Relaxed crystal structures

Dy4Bi3Te (I4/mmm), relaxed in r2SCAN+rVV10:
{"group": "I4/mmm", "cell": {"a": 6.237, "c": 12.477}, "sites": [["Dy", "4c", 0, 0.5, 0], ["Dy", "4e", 0, 0, 0.2478], ["Bi", "2a", 0, 0, 0], ["Bi", "4d", 0, 0.5, 0.25], ["Te", "2b", 0, 0, 0.5]]}

Bi4Sb3Te (R3m), relaxed in r2SCAN+rVV10:
{"group": "R3m", "cell": {"a": 4.46, "c": 44.713}, "sites": [["Te", "3a", 0, 0, 0], ["Bi", "3a", 0, 0, 0.3762], ["Sb", "3a", 0, 0, 0.7497], ["Bi", "3a", 0, 0, 0.124], ["Sb", "3a", 0, 0, 0.4992], ["Bi", "3a", 0, 0, 0.8716], ["Sb", "3a", 0, 0, 0.2492], ["Bi", "3a", 0, 0, 0.6205]]}

Y3Bi2Te (P-3m1), relaxed in r2SCAN+rVV10:
{"group": "P-3m1", "cell": {"a": 4.42, "c": 10.812}, "sites": [["Te", "1a", 0, 0, 0], ["Y", "2d", "1/3", "2/3", 0.1687], ["Bi", "2d", "1/3", "2/3", 0.6681], ["Y", "1b", 0, 0, 0.5]]}
